Relaxed surfaces of Al (Immm)

Miller indices refer to the conventional cell with roughly a = 19.7 Å, b = 27.9 Å, c = 2.8 Å. A slab's termination, or an adsorbate's site, needn't be the most stable one. Unless it was free, the lattice is the bulk crystal's, which may come from another functional.

A (341) slab (Al225), relaxed in r2SCAN:
225
Lattice="17.1378 0 0 6.5006 18.5973 0 0 0 27.8476" pbc="T T F"
Al 6.144 7.519 7.105
Al 7.086 10.176 7.111
Al 8.029 12.83 7.096
Al 8.928 15.536 7.115
Al 9.983 18.144 7.138
Al 4.33 2.143 7.163
Al 5.054 4.86 7.173
Al 5.964 0.139 8.119
Al 6.779 2.832 8.139
Al 7.681 5.473 8.12
Al 8.666 8.126 8.108
Al 9.616 10.78 8.108
Al 10.538 13.426 8.099
Al 11.489 16.074 8.125
Al 3.825 8.285 8.442
Al 4.766 10.933 8.411
Al 5.705 13.576 8.405
Al 6.617 16.203 8.46
Al 2.867 5.721 8.585
Al 8.466 0.77 9.048
Al 9.343 3.407 9.036
Al 10.264 6.071 9.04
Al 11.227 8.721 9.044
Al 12.182 11.361 9.043
Al 13.1 14.031 9.052
Al 14.032 16.69 9.074
Al 9.107 16.97 9.518
Al 3.601 0.951 9.551
Al 4.365 3.601 9.581
Al 5.409 6.282 9.584
Al 17.813 6.809 9.643
Al 6.363 8.916 9.551
Al 7.305 11.582 9.559
Al 8.245 14.222 9.559
Al 18.707 9.325 9.656
Al 19.627 11.845 9.682
Al 20.561 14.458 9.704
Al 21.527 17.074 9.732
Al 11.028 1.377 9.996
Al 11.858 4.019 9.98
Al 12.812 6.656 9.985
Al 13.804 9.268 9.998
Al 14.701 11.978 9.989
Al 15.641 14.645 9.983
Al 16.574 17.32 9.969
Al 6.137 1.556 10.548
Al 8.922 9.524 10.549
Al 9.865 12.172 10.55
Al 10.766 14.854 10.542
Al 11.709 17.496 10.55
Al 6.988 4.224 10.56
Al 7.978 6.876 10.564
Al 15.466 7.122 10.931
Al 4.05 9.713 10.879
Al 16.322 9.91 10.92
Al 4.99 12.361 10.861
Al 17.254 12.575 10.918
Al 5.93 14.99 10.886
Al 18.209 15.251 10.894
Al 6.837 17.658 10.872
Al 19.173 17.916 10.861
Al 13.565 2.005 10.999
Al 14.349 4.618 11.018
Al 3.088 7.095 10.956
Al 8.695 2.17 11.486
Al 9.591 4.808 11.489
Al 10.54 7.464 11.504
Al 11.492 10.114 11.499
Al 12.413 12.777 11.499
Al 13.336 15.443 11.505
Al 14.264 18.113 11.507
Al 9.327 18.376 11.928
Al 15.22 0.013 12.039
Al 3.791 2.369 11.956
Al 4.632 5.024 11.971
Al 5.653 7.688 11.976
Al 6.59 10.324 11.969
Al 7.542 12.979 11.99
Al 8.465 15.638 11.974
Al 17.966 7.948 12.138
Al 18.891 10.587 12.134
Al 19.821 13.208 12.117
Al 20.764 15.881 12.132
Al 10.319 0.117 12.436
Al 15.896 16.05 12.44
Al 11.268 2.772 12.461
Al 12.132 5.42 12.474
Al 13.107 8.051 12.451
Al 14.047 10.691 12.464
Al 14.949 13.385 12.455
Al 5.417 0.324 12.958
Al 6.351 2.963 12.962
Al 7.23 5.631 12.975
Al 8.199 8.288 12.985
Al 9.142 10.938 12.979
Al 10.082 13.594 12.977
Al 10.988 16.283 12.96
Al 0.56 0.491 13.28
Al 4.259 11.09 13.317
Al 5.203 13.772 13.297
Al 6.139 16.42 13.293
Al 12.886 0.712 13.406
Al 3.304 8.423 13.358
Al 16.562 11.331 13.426
Al 17.498 13.986 13.409
Al 18.445 16.659 13.397
Al 13.864 3.382 13.458
Al 14.729 6.004 13.454
Al 15.705 8.586 13.46
Al 7.983 0.924 13.923
Al 8.92 3.572 13.92
Al 9.824 6.231 13.928
Al 10.762 8.879 13.924
Al 11.695 11.537 13.917
Al 12.623 14.2 13.924
Al 13.55 16.864 13.93
Al 3.039 1.217 14.387
Al 4.015 3.8 14.394
Al 4.881 6.422 14.39
Al 5.858 9.091 14.441
Al 7.747 14.414 14.439
Al 8.683 17.069 14.421
Al 15.44 1.38 14.49
Al 6.8 11.741 14.45
Al 20.986 17.31 14.531
Al 18.185 9.312 14.568
Al 19.107 11.981 14.555
Al 20.042 14.629 14.551
Al 10.546 1.515 14.863
Al 11.515 4.173 14.872
Al 12.394 6.84 14.886
Al 13.328 9.48 14.889
Al 14.258 12.117 14.887
Al 15.164 14.806 14.871
Al 16.104 17.462 14.869
Al 5.638 1.752 15.396
Al 6.612 4.383 15.373
Al 7.477 7.031 15.387
Al 8.425 9.686 15.412
Al 9.349 12.351 15.407
Al 10.296 15.015 15.392
Al 11.198 17.709 15.383
Al 0.779 1.855 15.71
Al 4.482 12.519 15.715
Al 5.424 15.193 15.731
Al 6.354 17.813 15.714
Al 3.524 9.79 15.809
Al 13.092 2.115 15.872
Al 14.113 4.779 15.877
Al 14.953 7.434 15.891
Al 15.919 10.024 15.92
Al 16.78 12.762 15.874
Al 17.704 15.421 15.858
Al 18.655 18.076 15.878
Al 8.205 2.339 16.344
Al 10.981 10.288 16.341
Al 11.909 12.957 16.343
Al 12.832 15.624 16.349
Al 13.753 18.287 16.349
Al 9.153 4.996 16.358
Al 10.05 7.633 16.361
Al 4.396 5.185 16.83
Al 5.179 7.798 16.849
Al 3.278 2.681 16.917
Al 15.656 2.708 16.891
Al 7.991 15.826 16.93
Al 8.923 18.491 16.927
Al 14.695 0.09 16.969
Al 6.072 10.484 16.987
Al 18.408 10.742 16.976
Al 7.036 13.15 16.953
Al 19.315 13.411 16.962
Al 20.256 16.04 16.986
Al 9.822 0.279 17.299
Al 10.767 2.928 17.284
Al 11.757 5.579 17.287
Al 12.608 8.247 17.299
Al 13.536 10.905 17.298
Al 14.479 13.547 17.306
Al 15.38 16.228 17.298
Al 4.94 0.535 17.849
Al 5.932 3.148 17.863
Al 6.887 5.784 17.868
Al 7.717 8.426 17.851
Al 8.671 11.081 17.879
Al 9.604 13.755 17.865
Al 10.544 16.422 17.859
Al 20.856 11.326 18.115
Al 21.823 13.943 18.144
Al 17.175 0.478 18.192
Al 18.07 2.994 18.205
Al 22.756 16.556 18.166
Al 12.382 0.887 18.297
Al 13.335 3.521 18.264
Al 14.38 6.202 18.267
Al 15.144 8.852 18.297
Al 16.138 11.431 18.329
Al 17 14.179 18.288
Al 17.94 16.819 18.289
Al 7.518 1.083 18.804
Al 8.481 3.732 18.807
Al 9.401 6.396 18.812
Al 10.278 9.034 18.8
Al 11.213 11.71 18.774
Al 12.146 14.369 18.795
Al 13.063 17.039 18.805
Al 15.877 4.082 19.262
Al 14.92 1.518 19.406
Al 18.628 12.198 19.388
Al 19.54 14.824 19.442
Al 20.479 17.468 19.437
Al 10.079 1.677 19.74
Al 11.064 4.331 19.727
Al 11.966 6.971 19.708
Al 12.781 9.664 19.729
Al 13.756 12.326 19.722
Al 14.707 14.975 19.749
Al 15.629 17.62 19.74
Al 12.601 2.284 20.742
Al 13.691 4.943 20.675
Al 14.415 7.66 20.684
Al 15.263 10.256 20.71
Al 16.317 12.865 20.733
Al 18.159 18.224 20.737
Al 17.216 15.571 20.752

A (251) slab (Al225), relaxed in r2SCAN with the first 83 atoms held:
225
Lattice="17.5909 0 0 7.8986 18.048 0 0 0 26.4369" pbc="T T F"
Al 4.803 1.736 11.127
Al 7.072 6.849 11.145
Al 8.214 9.435 11.138
Al 9.35 12.029 11.127
Al 10.471 14.631 11.118
Al 11.527 17.283 11.1
Al 5.865 4.276 11.165
Al 15.081 1.885 11.452
Al 16.143 4.425 11.489
Al 17.317 6.926 11.516
Al 18.373 9.578 11.499
Al 19.494 12.179 11.489
Al 20.63 14.774 11.478
Al 21.772 17.36 11.471
Al 7.54 2.058 11.827
Al 8.621 4.641 11.837
Al 9.79 7.209 11.832
Al 10.922 9.789 11.83
Al 12.057 12.38 11.822
Al 13.157 14.981 11.818
Al 14.274 17.546 11.828
Al 24.507 17.775 12.124
Al 19.963 7.348 12.19
Al 21.076 9.966 12.175
Al 22.205 12.55 12.171
Al 23.342 15.162 12.152
Al 10.252 2.408 12.52
Al 11.364 4.985 12.525
Al 12.515 7.56 12.521
Al 13.643 10.14 12.52
Al 14.757 12.72 12.522
Al 15.872 15.301 12.525
Al 17 17.881 12.524
Al 1.654 0.044 12.855
Al 5.008 7.666 12.921
Al 6.173 10.278 12.893
Al 7.31 12.891 12.874
Al 8.439 15.475 12.87
Al 11.826 0.184 13.213
Al 12.995 2.752 13.207
Al 14.076 5.335 13.218
Al 15.24 7.895 13.217
Al 16.358 10.46 13.227
Al 17.458 13.061 13.223
Al 18.593 15.652 13.215
Al 4.299 0.467 13.529
Al 11.142 15.863 13.546
Al 5.474 2.968 13.556
Al 6.535 5.508 13.593
Al 7.742 8.081 13.574
Al 8.885 10.667 13.567
Al 10.021 13.261 13.556
Al 14.545 0.544 13.9
Al 15.752 3.117 13.88
Al 16.814 5.657 13.918
Al 17.988 8.158 13.945
Al 19.044 10.81 13.927
Al 20.165 13.412 13.917
Al 21.301 16.006 13.907
Al 13.827 16.213 14.247
Al 7.047 0.73 14.257
Al 8.211 3.291 14.256
Al 9.292 5.873 14.266
Al 10.461 8.441 14.261
Al 11.593 11.021 14.259
Al 12.727 13.612 14.251
Al 17.279 0.959 14.553
Al 20.634 8.581 14.619
Al 21.747 11.198 14.604
Al 22.876 13.782 14.6
Al 24.013 16.395 14.581
Al 10.923 3.64 14.949
Al 13.186 8.792 14.95
Al 14.313 11.372 14.949
Al 9.772 1.065 14.953
Al 12.035 6.217 14.954
Al 15.428 13.953 14.951
Al 16.543 16.533 14.954
Al 2.324 1.277 15.284
Al 5.679 8.898 15.35
Al 6.844 11.511 15.322
Al 7.98 14.123 15.303
Al 9.11 16.707 15.299
Al 7.343 2.123 7.004
Al 8.487 4.717 7.003
Al 9.615 7.319 6.991
Al 10.74 9.884 6.981
Al 11.876 12.443 6.989
Al 12.993 15.024 6.999
Al 14.167 17.584 6.978
Al 10.026 2.487 7.649
Al 11.149 5.091 7.632
Al 12.297 7.669 7.638
Al 13.439 10.227 7.643
Al 16.845 17.954 7.645
Al 14.566 12.811 7.653
Al 15.703 15.383 7.655
Al 5.964 10.372 8.049
Al 7.1 12.948 8.039
Al 4.837 7.765 8.098
Al 8.215 15.469 8.088
Al 11.647 0.282 8.326
Al 12.686 2.883 8.303
Al 3.779 5.242 8.297
Al 13.83 5.464 8.294
Al 15.018 7.981 8.308
Al 16.124 10.596 8.302
Al 17.263 13.18 8.322
Al 18.407 15.743 8.319
Al 7.544 8.19 8.638
Al 8.653 10.751 8.631
Al 9.806 13.303 8.645
Al 10.868 15.983 8.622
Al 4.235 0.424 8.665
Al 5.237 3.008 8.686
Al 6.466 5.626 8.689
Al 14.337 0.68 8.997
Al 15.343 3.275 9.03
Al 16.599 5.735 9.04
Al 17.673 8.401 8.984
Al 18.804 10.97 9.015
Al 19.956 13.536 9.003
Al 21.095 16.131 8.986
Al 6.918 0.786 9.433
Al 7.969 3.384 9.437
Al 9.159 5.968 9.432
Al 10.275 8.552 9.413
Al 11.404 11.118 9.419
Al 12.51 13.727 9.412
Al 13.661 16.274 9.428
Al 19.251 6.258 9.618
Al 20.363 8.792 9.632
Al 21.521 11.343 9.637
Al 22.654 13.954 9.617
Al 23.811 16.556 9.622
Al 9.606 1.161 10.089
Al 10.696 3.735 10.101
Al 11.847 6.321 10.095
Al 12.985 8.886 10.093
Al 14.103 11.471 10.096
Al 15.227 14.047 10.101
Al 16.353 16.635 10.107
Al 8.869 16.842 10.442
Al 5.49 9.056 10.485
Al 6.625 11.65 10.467
Al 7.763 14.232 10.474
Al 4.354 6.494 10.587
Al 12.325 1.517 10.786
Al 13.388 4.103 10.792
Al 14.569 6.658 10.783
Al 15.702 9.218 10.786
Al 16.808 11.825 10.794
Al 17.938 14.411 10.794
Al 19.068 16.985 10.788
Al 12.467 1.423 15.642
Al 13.659 4.006 15.632
Al 14.738 6.604 15.637
Al 15.877 9.155 15.646
Al 17.01 11.699 15.658
Al 18.112 14.304 15.663
Al 19.239 16.892 15.651
Al 4.954 1.702 15.939
Al 6.194 4.175 15.934
Al 7.23 6.706 15.952
Al 8.407 9.305 15.989
Al 9.558 11.903 15.985
Al 10.7 14.499 15.965
Al 11.828 17.086 15.971
Al 15.167 1.783 16.283
Al 16.419 4.367 16.298
Al 17.445 6.932 16.33
Al 19.705 12.084 16.339
Al 20.827 14.682 16.323
Al 21.957 17.255 16.32
Al 18.641 9.414 16.359
Al 7.714 1.94 16.818
Al 8.955 4.496 16.764
Al 9.986 7.107 16.833
Al 11.163 9.67 16.799
Al 12.283 12.248 16.786
Al 13.415 14.824 16.785
Al 14.526 17.417 16.775
Al 17.894 2.14 16.884
Al 21.292 9.866 17.01
Al 22.396 12.471 16.993
Al 23.546 15.039 17.001
Al 24.671 17.633 16.975
Al 10.442 2.286 17.429
Al 11.623 4.899 17.425
Al 13.851 10.046 17.408
Al 14.982 12.613 17.43
Al 16.087 15.184 17.448
Al 17.194 17.773 17.443
Al 12.717 7.455 17.456
Al 2.961 2.38 17.813
Al 6.348 10.184 17.831
Al 7.528 12.748 17.822
Al 8.66 15.359 17.808
Al 9.823 17.893 17.802
Al 11.981 0.085 18.113
Al 13.113 2.662 18.084
Al 14.343 5.251 18.079
Al 15.362 7.853 18.116
Al 16.513 10.412 18.101
Al 17.676 12.95 18.116
Al 18.76 15.576 18.121
Al 5.57 2.961 18.301
Al 6.94 5.336 18.31
Al 7.809 7.939 18.33
Al 4.615 0.239 18.415
Al 9.067 10.515 18.4
Al 10.221 13.159 18.39
Al 11.387 15.722 18.41
Al 14.686 0.455 18.739
Al 15.782 2.994 18.679
Al 17.046 5.637 18.709
Al 20.346 13.4 18.743
Al 17.999 8.215 18.767
Al 19.286 10.702 18.774
Al 21.484 15.953 18.765
Al 18.442 3.375 19.205
Al 17.399 0.86 19.356
Al 21.916 11.232 19.381
Al 23.035 13.754 19.429
Al 24.173 16.314 19.414

A (251) slab (Al225), relaxed in r2SCAN with the first 97 atoms held:
225
Lattice="17.5909 0 0 7.8986 18.048 0 0 0 27.8288" pbc="T T F"
Al 9.986 0.949 11.488
Al 11.114 3.53 11.487
Al 12.265 6.105 11.483
Al 13.377 8.681 11.488
Al 14.527 11.256 11.484
Al 15.655 13.836 11.483
Al 16.77 16.417 11.486
Al 2.553 1.124 11.833
Al 3.666 3.741 11.818
Al 9.322 16.587 11.837
Al 7.02 11.362 11.884
Al 8.186 13.975 11.856
Al 12.707 1.301 12.178
Al 13.839 3.881 12.176
Al 15.008 6.448 12.171
Al 16.089 9.031 12.181
Al 17.253 11.592 12.18
Al 18.371 14.156 12.19
Al 19.471 16.757 12.186
Al 5.256 1.512 12.509
Al 6.312 4.163 12.492
Al 7.486 6.664 12.519
Al 9.755 11.778 12.537
Al 10.897 14.364 12.53
Al 12.034 16.958 12.519
Al 8.548 9.204 12.556
Al 17.764 6.813 12.843
Al 15.415 1.654 12.87
Al 16.557 4.24 12.863
Al 18.826 9.354 12.881
Al 20 11.855 12.908
Al 21.057 14.506 12.89
Al 22.177 17.108 12.881
Al 7.942 1.862 13.21
Al 9.059 4.426 13.22
Al 10.224 6.987 13.219
Al 11.305 9.57 13.229
Al 12.474 12.137 13.224
Al 13.606 14.717 13.222
Al 14.74 17.308 13.214
Al 18.127 2.043 13.544
Al 19.292 4.656 13.516
Al 22.646 12.277 13.582
Al 23.759 14.894 13.567
Al 24.889 17.479 13.563
Al 10.657 2.182 13.917
Al 11.785 4.762 13.916
Al 12.936 7.337 13.912
Al 14.048 9.913 13.917
Al 15.198 12.488 13.913
Al 16.326 15.069 13.912
Al 17.441 17.649 13.914
Al 4.337 4.973 14.247
Al 3.224 2.356 14.262
Al 7.691 12.594 14.313
Al 8.856 15.207 14.285
Al 9.993 17.819 14.266
Al 13.378 2.533 14.607
Al 14.51 5.113 14.605
Al 15.679 7.68 14.599
Al 16.759 10.263 14.61
Al 17.924 12.824 14.609
Al 19.042 15.388 14.619
Al 20.142 17.99 14.615
Al 4.806 0.142 14.948
Al 5.927 2.744 14.938
Al 6.983 5.395 14.921
Al 8.157 7.896 14.948
Al 9.219 10.437 14.985
Al 10.426 13.01 14.966
Al 11.568 15.596 14.959
Al 14.95 0.292 15.309
Al 16.086 2.886 15.299
Al 17.228 5.472 15.291
Al 18.435 8.046 15.272
Al 19.497 10.586 15.31
Al 20.671 13.087 15.337
Al 21.727 15.738 15.319
Al 7.512 0.493 15.642
Al 8.612 3.094 15.639
Al 9.73 5.658 15.648
Al 10.895 8.219 15.647
Al 11.975 10.802 15.658
Al 13.145 13.369 15.653
Al 14.276 15.95 15.651
Al 19.963 5.888 15.945
Al 17.661 0.663 15.992
Al 18.798 3.275 15.973
Al 23.317 13.509 16.011
Al 24.43 16.126 15.996
Al 10.213 0.833 16.343
Al 11.328 3.414 16.346
Al 12.456 5.994 16.345
Al 13.607 8.569 16.34
Al 14.719 11.145 16.346
Al 15.869 13.72 16.342
Al 16.997 16.301 16.341
Al 2.395 1.179 7.086
Al 9.218 16.73 7.086
Al 5.036 1.671 7.684
Al 6.369 4.137 7.673
Al 7.433 6.652 7.706
Al 8.348 9.275 7.741
Al 9.574 11.858 7.696
Al 10.654 14.459 7.688
Al 11.907 17.027 7.754
Al 13.396 14.791 8.334
Al 14.554 17.416 8.332
Al 7.82 1.901 8.356
Al 9.008 4.469 8.353
Al 10.04 7.097 8.397
Al 11.119 9.67 8.382
Al 12.264 12.233 8.35
Al 17.97 2.096 8.699
Al 24.755 17.599 8.713
Al 10.501 2.255 9.035
Al 11.648 4.863 9.01
Al 12.719 7.431 9.023
Al 13.826 10.015 9.016
Al 14.989 12.589 8.995
Al 16.133 15.159 8.99
Al 17.265 17.731 9.004
Al 3.015 2.484 9.45
Al 7.513 12.741 9.405
Al 8.606 15.318 9.407
Al 6.397 10.245 9.468
Al 9.855 17.911 9.492
Al 12.024 0.041 9.71
Al 13.157 2.639 9.698
Al 14.329 5.241 9.699
Al 15.374 7.82 9.687
Al 16.513 10.386 9.686
Al 17.697 12.908 9.695
Al 18.8 15.51 9.695
Al 4.632 0.257 10.12
Al 5.674 2.926 10.08
Al 6.895 5.394 10.106
Al 9.092 10.551 10.148
Al 10.231 13.11 10.117
Al 11.366 15.683 10.13
Al 7.872 7.977 10.154
Al 14.721 0.397 10.288
Al 15.871 3.018 10.252
Al 17.015 5.626 10.386
Al 18.029 8.193 10.417
Al 19.262 10.662 10.436
Al 20.341 13.322 10.386
Al 21.46 15.885 10.425
Al 7.302 0.618 10.777
Al 8.44 3.173 10.804
Al 9.577 5.744 10.806
Al 10.634 8.329 10.828
Al 11.817 10.897 10.819
Al 12.958 13.467 10.795
Al 14.087 16.054 10.78
Al 18.596 3.466 11.038
Al 21.924 11.157 10.989
Al 23.042 13.685 11.007
Al 17.445 0.812 11.147
Al 24.182 16.229 11.063
Al 2.771 0.994 16.687
Al 9.544 16.448 16.705
Al 3.949 3.589 16.787
Al 5.055 6.123 16.82
Al 8.391 13.793 16.789
Al 12.883 1.186 17.046
Al 14.025 3.789 17.034
Al 15.166 6.358 17.026
Al 16.356 8.923 17
Al 17.413 11.515 17.021
Al 18.539 14.078 17.03
Al 19.687 16.624 17.055
Al 6.643 3.944 17.436
Al 7.722 6.588 17.392
Al 8.95 9.061 17.407
Al 9.968 11.625 17.438
Al 5.5 1.377 17.508
Al 12.269 16.826 17.516
Al 11.109 14.23 17.571
Al 15.571 1.561 17.685
Al 16.76 4.152 17.707
Al 17.901 6.708 17.689
Al 19.119 9.276 17.677
Al 20.086 11.862 17.728
Al 22.371 16.999 17.726
Al 21.306 14.325 17.751
Al 8.18 1.741 18.129
Al 9.285 4.343 18.135
Al 10.47 6.869 18.144
Al 11.604 9.434 18.138
Al 12.655 12.01 18.134
Al 13.827 14.602 18.128
Al 14.958 17.204 18.118
Al 18.275 1.911 18.347
Al 19.525 4.521 18.417
Al 20.599 7.028 18.354
Al 23.963 14.778 18.377
Al 25.063 17.401 18.363
Al 10.833 2.085 18.831
Al 11.991 4.67 18.835
Al 13.155 7.249 18.831
Al 14.264 9.82 18.798
Al 15.336 12.388 18.815
Al 16.482 14.996 18.795
Al 17.619 17.561 18.828
Al 3.345 2.224 19.137
Al 9.002 15.18 19.134
Al 10.188 17.714 19.146
Al 16.952 10.154 19.427
Al 13.531 2.454 19.471
Al 14.728 5.031 19.494
Al 15.871 7.59 19.468
Al 17.972 12.783 19.485
Al 19.16 15.352 19.485
Al 20.334 17.878 19.511
Al 15.102 0.251 20.11
Al 16.205 2.785 20.09
Al 17.455 5.372 20.138
Al 18.638 7.976 20.085
Al 19.553 10.609 20.125
Al 20.61 13.126 20.166
Al 21.954 15.598 20.154
Al 18.882 3.092 20.74
Al 24.593 16.112 20.743
Al 17.796 0.59 20.802

A (051) slab (Al225), relaxed in r2SCAN with the first 83 atoms held:
225
Lattice="18.4638 0 0 -7.9513 16.664 0 0 0 26.0894" pbc="T T F"
Al 3.313 1.202 10.882
Al 4.867 3.589 10.902
Al 6.367 5.967 10.902
Al 7.868 8.348 10.902
Al 9.369 10.726 10.902
Al 10.854 13.156 10.882
Al -6.114 15.505 10.887
Al 0.474 1.314 11.214
Al 9.531 15.67 11.214
Al 2.07 3.683 11.258
Al 3.558 6.063 11.252
Al 5.075 8.446 11.258
Al 6.573 10.842 11.252
Al 8.08 13.209 11.258
Al -0.751 3.748 11.611
Al 0.748 6.141 11.606
Al 2.27 8.541 11.61
Al 3.781 10.937 11.61
Al 5.292 13.344 11.606
Al 6.806 15.728 11.611
Al -2.083 6.142 11.972
Al -0.53 8.603 11.972
Al 0.995 11.02 11.972
Al 2.52 13.438 11.972
Al 4.073 15.899 11.972
Al 10.692 1.628 12.334
Al 13.647 6.313 12.334
Al -3.302 8.696 12.339
Al -1.791 11.104 12.335
Al -0.28 13.499 12.335
Al 1.242 15.899 12.339
Al 7.871 1.693 12.687
Al 9.468 4.062 12.73
Al 10.923 6.37 12.73
Al 12.374 8.831 12.687
Al -4.583 11.198 12.693
Al -3.085 13.594 12.687
Al -1.568 15.978 12.693
Al 5.074 1.787 13.043
Al 11.085 11.315 13.043
Al -5.878 13.692 13.043
Al -4.376 16.073 13.043
Al 6.628 4.174 13.063
Al 8.105 6.535 13.058
Al 9.6 8.884 13.063
Al 2.248 1.874 13.388
Al 3.802 4.261 13.408
Al 5.301 6.639 13.408
Al 6.803 9.02 13.408
Al 8.304 11.398 13.408
Al 9.789 13.828 13.388
Al -7.18 16.177 13.393
Al -0.591 1.986 13.721
Al 8.466 16.342 13.721
Al 1.005 4.355 13.764
Al 2.493 6.735 13.758
Al 4.01 9.118 13.764
Al 5.508 11.514 13.758
Al 7.015 13.881 13.764
Al -1.816 4.42 14.117
Al -0.317 6.813 14.112
Al 1.205 9.213 14.116
Al 2.716 11.609 14.116
Al 4.227 14.016 14.112
Al 5.741 16.4 14.117
Al -3.148 6.814 14.479
Al -1.595 9.275 14.479
Al -0.07 11.692 14.479
Al 1.455 14.11 14.479
Al 3.007 16.571 14.479
Al 9.627 2.3 14.84
Al 12.582 6.985 14.84
Al -4.367 9.368 14.845
Al -2.856 11.776 14.842
Al -1.345 14.171 14.842
Al 0.177 16.571 14.845
Al 6.806 2.365 15.193
Al 8.402 4.735 15.237
Al 9.858 7.042 15.237
Al 11.309 9.503 15.193
Al -5.648 11.87 15.199
Al -4.15 14.266 15.193
Al -2.633 16.65 15.199
Al -0.006 5.018 7.02
Al 1.52 7.364 7.016
Al 3.017 9.745 6.984
Al 4.521 12.12 7.016
Al 5.981 14.508 7.02
Al 12.616 0.2 7.292
Al 15.765 5.191 7.292
Al 0.265 9.844 7.325
Al 1.742 12.185 7.325
Al -1.22 7.508 7.364
Al 3.211 14.531 7.364
Al 9.918 0.34 7.645
Al 14.476 7.566 7.645
Al -1.016 12.289 7.626
Al 11.602 2.684 7.75
Al 13.086 5.037 7.75
Al -2.501 9.925 7.672
Al 0.478 14.647 7.672
Al 7.192 0.469 7.992
Al 8.8 2.836 8.029
Al 11.742 7.501 8.029
Al 13.187 9.971 7.992
Al -3.789 12.37 7.987
Al -2.283 14.757 7.987
Al 10.25 5.182 8.066
Al 4.37 0.555 8.323
Al 5.963 2.913 8.346
Al 10.451 10.028 8.346
Al 11.893 12.481 8.323
Al -5.075 14.849 8.307
Al 7.461 5.293 8.354
Al 8.948 7.651 8.354
Al 1.603 0.637 8.716
Al 3.218 3.022 8.707
Al 4.698 5.382 8.704
Al 6.174 7.753 8.701
Al 7.678 10.106 8.704
Al 9.171 12.459 8.707
Al 10.628 14.943 8.716
Al 0.44 3.129 8.995
Al 1.916 5.474 9.02
Al 3.41 7.842 9.034
Al 4.903 10.209 9.034
Al 6.397 12.577 9.02
Al 7.878 14.919 8.995
Al -1.001 5.523 9.494
Al 0.551 7.954 9.5
Al 2.069 10.343 9.489
Al 3.571 12.741 9.5
Al 5.097 15.189 9.494
Al 11.7 0.91 9.838
Al 14.729 5.712 9.838
Al -2.233 8.089 9.844
Al -0.729 10.46 9.831
Al 0.759 12.817 9.831
Al 2.251 15.196 9.844
Al 8.921 1.001 10.193
Al 10.544 3.374 10.241
Al 12.008 5.695 10.241
Al 13.451 8.182 10.193
Al -3.527 10.55 10.196
Al -2.039 12.934 10.171
Al -0.528 15.304 10.196
Al 6.134 1.13 10.525
Al 12.135 10.641 10.525
Al -4.828 13.027 10.52
Al -3.324 15.412 10.52
Al 7.703 3.496 10.556
Al 9.171 5.863 10.565
Al 10.674 8.207 10.556
Al 2.525 0.084 15.552
Al 4.011 2.458 15.559
Al 5.572 4.83 15.575
Al 7.044 7.204 15.591
Al 8.553 9.555 15.575
Al 10.022 11.985 15.559
Al 11.524 14.349 15.552
Al 18.179 0.18 15.888
Al 1.183 2.553 15.898
Al 2.743 4.923 15.932
Al 4.247 7.299 15.926
Al 5.754 9.688 15.926
Al 7.251 12.068 15.932
Al 8.718 14.497 15.898
Al 15.347 0.334 16.212
Al 16.82 2.669 16.212
Al -0.032 5.053 16.256
Al 1.458 7.414 16.253
Al 2.957 9.783 16.27
Al 4.449 12.155 16.253
Al 5.938 14.517 16.256
Al 12.603 0.33 16.61
Al 15.642 5.147 16.61
Al -1.343 7.525 16.598
Al 0.147 9.906 16.596
Al 1.636 12.265 16.596
Al 3.142 14.635 16.598
Al 9.824 0.565 17.099
Al 14.233 7.554 17.099
Al -2.705 9.989 17.074
Al -1.189 12.398 17.058
Al 0.332 14.804 17.074
Al 6.971 0.563 17.394
Al 8.439 2.916 17.356
Al 11.515 7.792 17.356
Al 13.006 10.13 17.394
Al -3.952 12.49 17.384
Al -2.461 14.852 17.384
Al 5.687 3.007 17.749
Al 10.247 10.236 17.749
Al 4.203 0.645 17.763
Al 7.305 5.384 17.75
Al 8.799 7.752 17.75
Al 11.74 12.592 17.763
Al -5.214 14.937 17.762
Al 1.436 0.739 18.095
Al 2.936 3.119 18.103
Al 4.529 5.481 18.117
Al 6.019 7.851 18.15
Al 7.516 10.216 18.117
Al 8.962 12.671 18.103
Al 10.464 15.05 18.095
Al 17.111 0.853 18.387
Al 0.117 3.195 18.425
Al 7.68 15.183 18.425
Al 1.723 5.564 18.462
Al 3.235 7.941 18.457
Al 4.738 10.325 18.457
Al 6.233 12.713 18.462
Al 14.282 0.993 18.7
Al 15.767 3.346 18.7
Al 0.49 8.04 18.732
Al 3.467 12.76 18.732
Al -0.996 5.684 18.768
Al 1.971 10.404 18.773
Al 4.954 15.115 18.768
Al 11.623 0.822 19.138
Al 14.775 5.82 19.138
Al -2.239 8.148 19.101
Al -0.783 10.505 19.104
Al 0.694 12.847 19.104
Al 2.194 15.176 19.101
